Relaxed crystal structures

CdInAsS (R3m), relaxed in r2SCAN+rVV10:
{"group": "R3m", "cell": {"a": 4.232, "c": 20.628}, "sites": [["Cd", "3a", 0, 0, 0], ["In", "3a", 0, 0, 0.4981], ["As", "3a", 0, 0, 0.8733], ["S", "3a", 0, 0, 0.3753]]}

Ti4In2CO (P-3m1), relaxed in r2SCAN+rVV10:
{"group": "P-3m1", "cell": {"a": 3.095, "c": 14.019}, "sites": [["Ti", "2d", "1/3", "2/3", 0.0798], ["Ti", "2d", "1/3", "2/3", 0.4179], ["In", "2d", "1/3", "2/3", 0.7489], ["C", "1a", 0, 0, 0], ["O", "1b", 0, 0, 0.5]]}

HgInAsSe (R3m), relaxed in r2SCAN+rVV10:
{"group": "R3m", "cell": {"a": 4.311, "c": 21.274}, "sites": [["Hg", "3a", 0, 0, 0], ["In", "3a", 0, 0, 0.4926], ["As", "3a", 0, 0, 0.1207], ["Se", "3a", 0, 0, 0.6159]]}

In2AlP3 (Cc), relaxed in r2SCAN+rVV10:
{"group": "Cc", "cell": {"a": 7.024, "b": 12.185, "c": 7.02, "beta": 109.34}, "sites": [["Al", "4a", 0, 0.0803, 0], ["In", "4a", 0.0003, 0.416, -0.0011], ["In", "4a", -0.0008, 0.7541, -0.0008], ["P", "4a", 0.3569, 0.0846, 0.1156], ["P", "4a", 0.3858, 0.4264, 0.1396], ["P", "4a", 0.3809, 0.7395, 0.1166]]}

CuIn2AsS2 (I-4m2), relaxed in r2SCAN+rVV10:
{"group": "I-4m2", "cell": {"a": 4.083, "c": 16.724}, "sites": [["Cu", "2a", 0, 0, 0], ["In", "4e", 0, 0, 0.3451], ["As", "2c", 0, 0.5, 0.25], ["S", "4f", 0, 0.5, 0.5672]]}
